Relaxed crystal structures

LiZnN (Pnma), relaxed in HSE06:
{"group": "Pnma", "cell": {"a": 6.983, "b": 3.439, "c": 4.898}, "sites": [["Zn", "4c", 0.3573, 0.25, 0.4961], ["Li", "4c", 0.3921, 0.25, 0.9913], ["N", "4c", 0.1252, 0.25, 0.2365]]}

LiBeN (Pnma), relaxed in HSE06:
{"group": "Pnma", "cell": {"a": 6.059, "b": 3.046, "c": 4.433}, "sites": [["Be", "4c", 0.37, 0.25, 0.4636], ["Li", "4c", 0.3903, 0.25, 0.9565], ["N", "4c", 0.1329, 0.25, 0.1946]]}

LiBeN (Pnma), relaxed in HSE06:
{"group": "Pnma", "cell": {"a": 7.876, "b": 2.891, "c": 4.524}, "sites": [["Be", "4c", 0.284, 0.25, 0.2264], ["Li", "4c", 0.4269, 0.25, 0.6578], ["N", "4c", 0.1857, 0.25, 0.9005]]}

Li2Se (Pnma), relaxed in HSE06:
{"group": "Pnma", "cell": {"a": 6.596, "b": 3.992, "c": 7.554}, "sites": [["Se", "4c", 0.2544, 0.25, 0.1112], ["Li", "4c", 0.1399, 0.25, 0.4299], ["Li", "4c", 0.022, 0.25, 0.8346]]}
